Relaxed structures: P-6m2 WC(10-11) on P-3m1 Sb2Te(0001)

6 cells of WC(10-11) on 4 of Sb2Te(0001), with [10-1-2] along [1-100]; the film is strained by −1.0% and −1.4% in the plane and +0.7% along its normal. The learned potential PET-MAD placed the film on the substrate, for up to three pairs of terminations. DFT then relaxed up to 6 Å on each side of the interface, with the rest of the substrate held and the rest of the film rigid, and the same atoms of each slab alone.

The interface (42 C, 24 Sb, 12 Te and 42 W atoms), relaxed in r2SCAN+rVV10:
120
Lattice="0 7.4751 0 -8.6315 0 0 0 0 43.2" pbc="T T F"
Te -4.315 2.493 7.006
Te 0 2.493 7.006
Te -6.473 6.23 7.006
Te -2.158 6.23 7.006
Sb -6.469 1.25 8.684
Sb -2.153 1.25 8.684
Sb -8.627 4.988 8.684
Sb -4.311 4.988 8.684
Te -4.315 0.002 10.647
Te 0.001 0.002 10.647
Te -6.473 3.739 10.647
Te -2.157 3.739 10.647
Sb -4.316 2.492 12.567
Sb 0 2.492 12.567
Sb -6.474 6.229 12.567
Sb -2.158 6.229 12.567
Te -6.474 1.246 14.257
Te -2.158 1.246 14.257
Te -4.316 4.983 14.257
Te 0 4.983 14.257
Sb -4.316 0 16.808
Sb 0 0 16.808
Sb -6.474 3.737 16.808
Sb -2.158 3.737 16.808
Sb -4.322 2.484 18.33
Sb -6.476 6.212 18.335
Sb -2.151 6.207 18.346
Sb -0.019 2.448 18.388
Sb -0.005 5.15 20.42
Sb -6.468 1.317 20.52
Sb -2.163 1.367 20.461
Sb -4.336 4.995 20.623
Sb -0.04 0.068 21.993
Sb -2.079 3.771 22.019
Sb -6.547 3.745 22.067
Sb -4.367 7.428 22.188
W -5.946 7.056 24.638
W -2.995 7.053 24.646
W -7.362 3.313 24.653
W -4.468 3.328 24.651
W -1.593 3.315 24.658
W -0.159 7.062 24.661
C -5.922 1.726 24.922
C -3.029 1.733 24.927
C -0.16 1.728 24.941
C -7.358 5.47 24.935
C -4.469 5.463 24.908
C -1.591 5.467 24.938
W -7.351 1.238 26.491
W -4.475 1.232 26.472
W -1.597 1.238 26.494
W -5.913 4.975 26.478
W -3.034 4.976 26.484
W -0.157 4.976 26.492
C -7.349 3.372 26.808
C -4.476 3.369 26.763
C -1.598 3.372 26.817
C -5.904 7.106 26.778
C -3.045 7.106 26.789
C -0.159 7.109 26.825
W -5.914 2.877 28.386
W -3.034 2.877 28.388
W -0.159 2.876 28.394
W -7.353 6.614 28.391
W -4.474 6.614 28.385
W -1.596 6.614 28.393
C -7.348 1.283 28.694
C -4.475 1.284 28.682
C -1.6 1.283 28.696
C -5.912 5.02 28.685
C -3.037 5.02 28.689
C -0.158 5.021 28.699
W -5.913 0.782 30.274
W -3.036 0.782 30.274
W -0.159 0.782 30.274
W -7.352 4.52 30.274
W -4.474 4.52 30.274
W -1.597 4.52 30.274
C -5.913 2.926 30.59
C -3.036 2.926 30.59
C -0.159 2.926 30.59
C -7.352 6.663 30.59
C -4.474 6.663 30.59
C -1.597 6.663 30.59
W -7.351 2.421 32.178
W -4.474 2.421 32.178
W -1.597 2.421 32.178
W -5.913 6.159 32.178
W -3.036 6.159 32.178
W -0.159 6.159 32.178
C -5.914 0.829 32.485
C -3.037 0.829 32.485
C -0.16 0.829 32.485
C -7.353 4.567 32.485
C -4.476 4.567 32.485
C -1.599 4.567 32.485
W -7.352 0.326 34.095
W -4.475 0.326 34.095
W -1.598 0.326 34.095
W -5.913 4.064 34.095
W -3.036 4.064 34.095
W -0.159 4.064 34.095
C -7.352 2.462 34.391
C -4.475 2.462 34.391
C -1.598 2.462 34.391
C -5.913 6.199 34.391
C -3.036 6.199 34.391
C -0.159 6.199 34.391
W -5.911 1.938 35.961
W -3.034 1.938 35.961
W -0.157 1.938 35.961
W -7.349 5.676 35.961
W -4.472 5.676 35.961
W -1.595 5.676 35.961
C -7.354 0.394 36.251
C -4.477 0.394 36.251
C -1.6 0.394 36.251
C -5.916 4.132 36.251
C -3.038 4.132 36.251
C -0.161 4.132 36.251

The strained slab of P-6m2 WC(10-11) alone (42 C and 42 W atoms), relaxed in r2SCAN+rVV10:
84
Lattice="0 7.4751 0 -8.6315 0 0 0 0 25.6" pbc="T T F"
W -7.362 3.311 7.002
W -4.485 3.311 7.002
W -1.608 3.311 7.002
W -5.924 7.048 7.002
W -3.047 7.048 7.002
W -0.17 7.048 7.002
C -5.924 1.714 7.255
C -3.047 1.714 7.255
C -0.17 1.714 7.255
C -7.362 5.452 7.255
C -4.485 5.452 7.255
C -1.608 5.452 7.255
W -7.362 1.23 8.84
W -4.485 1.23 8.84
W -1.608 1.23 8.84
W -5.924 4.967 8.84
W -3.047 4.967 8.84
W -0.17 4.967 8.84
C -7.362 3.366 9.112
C -4.485 3.366 9.112
C -1.608 3.366 9.112
C -5.924 7.103 9.112
C -3.047 7.103 9.112
C -0.17 7.103 9.112
W -5.924 2.869 10.723
W -3.047 2.869 10.723
W -0.17 2.869 10.723
W -7.362 6.606 10.723
W -4.485 6.606 10.723
W -1.608 6.606 10.723
C -7.362 1.277 11.03
C -4.485 1.277 11.03
C -1.608 1.277 11.03
C -5.924 5.015 11.03
C -3.047 5.015 11.03
C -0.17 5.015 11.03
W -5.924 0.775 12.612
W -3.047 0.775 12.612
W -0.17 0.775 12.612
W -7.363 4.513 12.612
W -4.485 4.513 12.612
W -1.608 4.513 12.612
C -5.924 2.919 12.928
C -3.047 2.919 12.928
C -0.17 2.919 12.928
C -7.363 6.656 12.928
C -4.485 6.656 12.928
C -1.608 6.656 12.928
W -7.362 2.415 14.516
W -4.485 2.415 14.516
W -1.608 2.415 14.516
W -5.924 6.152 14.516
W -3.047 6.152 14.516
W -0.17 6.152 14.516
C -5.925 0.823 14.823
C -3.048 0.823 14.823
C -0.171 0.823 14.823
C -7.364 4.56 14.823
C -4.487 4.56 14.823
C -1.61 4.56 14.823
W -7.363 0.32 16.432
W -4.486 0.32 16.432
W -1.609 0.32 16.432
W -5.925 4.057 16.432
W -3.047 4.057 16.432
W -0.17 4.057 16.432
C -7.363 2.455 16.729
C -4.486 2.455 16.729
C -1.609 2.455 16.729
C -5.925 6.192 16.729
C -3.047 6.192 16.729
C -0.17 6.192 16.729
W -5.922 1.931 18.298
W -3.045 1.931 18.298
W -0.168 1.931 18.298
W -7.36 5.669 18.298
W -4.483 5.669 18.298
W -1.606 5.669 18.298
C -7.365 0.387 18.589
C -4.488 0.387 18.589
C -1.611 0.387 18.589
C -5.927 4.125 18.589
C -3.049 4.125 18.589
C -0.172 4.125 18.589

The interface (42 C, 24 Sb, 12 Te and 42 W atoms), relaxed in r2SCAN+rVV10:
120
Lattice="0 7.4751 0 -8.6315 0 0 0 0 43.2" pbc="T T F"
Sb -8.627 0.003 6.917
Sb -4.311 0.003 6.917
Sb -6.469 3.74 6.917
Sb -2.154 3.74 6.917
Sb -8.626 2.499 8.433
Sb -4.31 2.499 8.433
Sb -6.468 6.237 8.433
Sb -2.152 6.237 8.433
Sb -6.477 1.243 10.735
Sb -2.162 1.243 10.735
Sb -4.319 4.981 10.735
Sb -0.004 4.981 10.735
Sb -4.316 0 12.248
Sb 0 0 12.248
Sb -6.474 3.737 12.248
Sb -2.158 3.737 12.248
Te -4.316 2.492 14.799
Te 0 2.492 14.799
Te -6.474 6.229 14.799
Te -2.158 6.229 14.799
Sb -6.474 1.246 16.49
Sb -2.158 1.246 16.49
Sb -4.316 4.983 16.49
Sb 0 4.983 16.49
Te -8.62 0.045 18.384
Te -6.486 3.782 18.386
Te -2.176 3.694 18.567
Te -4.3 7.431 18.569
Sb -8.607 2.623 20.352
Sb -4.352 2.616 20.383
Sb -6.501 6.358 20.355
Sb -2.124 6.355 20.381
Te -2.2 1.317 22.053
Te -4.275 5.055 22.052
Te -6.679 1.182 22.302
Te -8.437 4.921 22.303
W -8.299 0.822 24.701
W -5.359 0.811 24.728
W -2.529 0.813 24.726
W -1.132 4.548 24.728
W -6.824 4.56 24.702
W -3.963 4.55 24.726
C -8.291 2.955 24.997
C -5.389 2.966 24.996
C -2.532 2.962 25.013
C -6.832 6.693 24.997
C -3.96 6.7 25.014
C -1.102 6.704 24.996
W -6.843 2.467 26.543
W -8.28 6.205 26.543
W -3.966 2.469 26.565
W -1.086 2.465 26.561
W -5.405 6.203 26.561
W -2.526 6.206 26.565
C -8.273 0.862 26.845
C -6.85 4.6 26.845
C -5.41 0.862 26.865
C -2.527 0.863 26.886
C -3.964 4.601 26.886
C -1.082 4.6 26.864
W -6.843 0.37 28.453
W -3.964 0.37 28.463
W -1.088 0.369 28.459
W -8.28 4.108 28.453
W -5.404 4.107 28.459
W -2.527 4.107 28.463
C -6.843 2.513 28.753
C -3.967 2.514 28.767
C -1.086 2.513 28.76
C -8.28 6.251 28.753
C -5.406 6.25 28.76
C -2.525 6.252 28.767
W -8.281 2.012 30.344
W -5.404 2.012 30.344
W -2.526 2.012 30.344
W -6.842 5.75 30.344
W -3.965 5.75 30.344
W -1.088 5.75 30.344
C -6.842 0.418 30.66
C -3.965 0.418 30.66
C -1.088 0.418 30.66
C -8.281 4.156 30.66
C -5.404 4.156 30.66
C -2.526 4.156 30.66
W -6.842 3.651 32.247
W -3.965 3.651 32.247
W -1.088 3.651 32.247
W -8.281 7.389 32.247
W -5.404 7.389 32.247
W -2.526 7.389 32.247
C -8.282 2.059 32.555
C -5.405 2.059 32.555
C -2.528 2.059 32.555
C -6.844 5.797 32.555
C -3.966 5.797 32.555
C -1.089 5.797 32.555
W -6.843 1.556 34.164
W -3.966 1.556 34.164
W -1.089 1.556 34.164
W -8.281 5.294 34.164
W -5.404 5.294 34.164
W -2.527 5.294 34.164
C -6.843 3.692 34.46
C -3.966 3.692 34.46
C -1.088 3.692 34.46
C -8.281 7.429 34.46
C -5.404 7.429 34.46
C -2.527 7.429 34.46
W -8.279 3.168 36.03
W -5.402 3.168 36.03
W -2.524 3.168 36.03
W -6.84 6.906 36.03
W -3.963 6.906 36.03
W -1.086 6.906 36.03
C -6.845 1.624 36.32
C -3.968 1.624 36.32
C -1.091 1.624 36.32
C -8.283 5.362 36.32
C -5.406 5.362 36.32
C -2.529 5.362 36.32
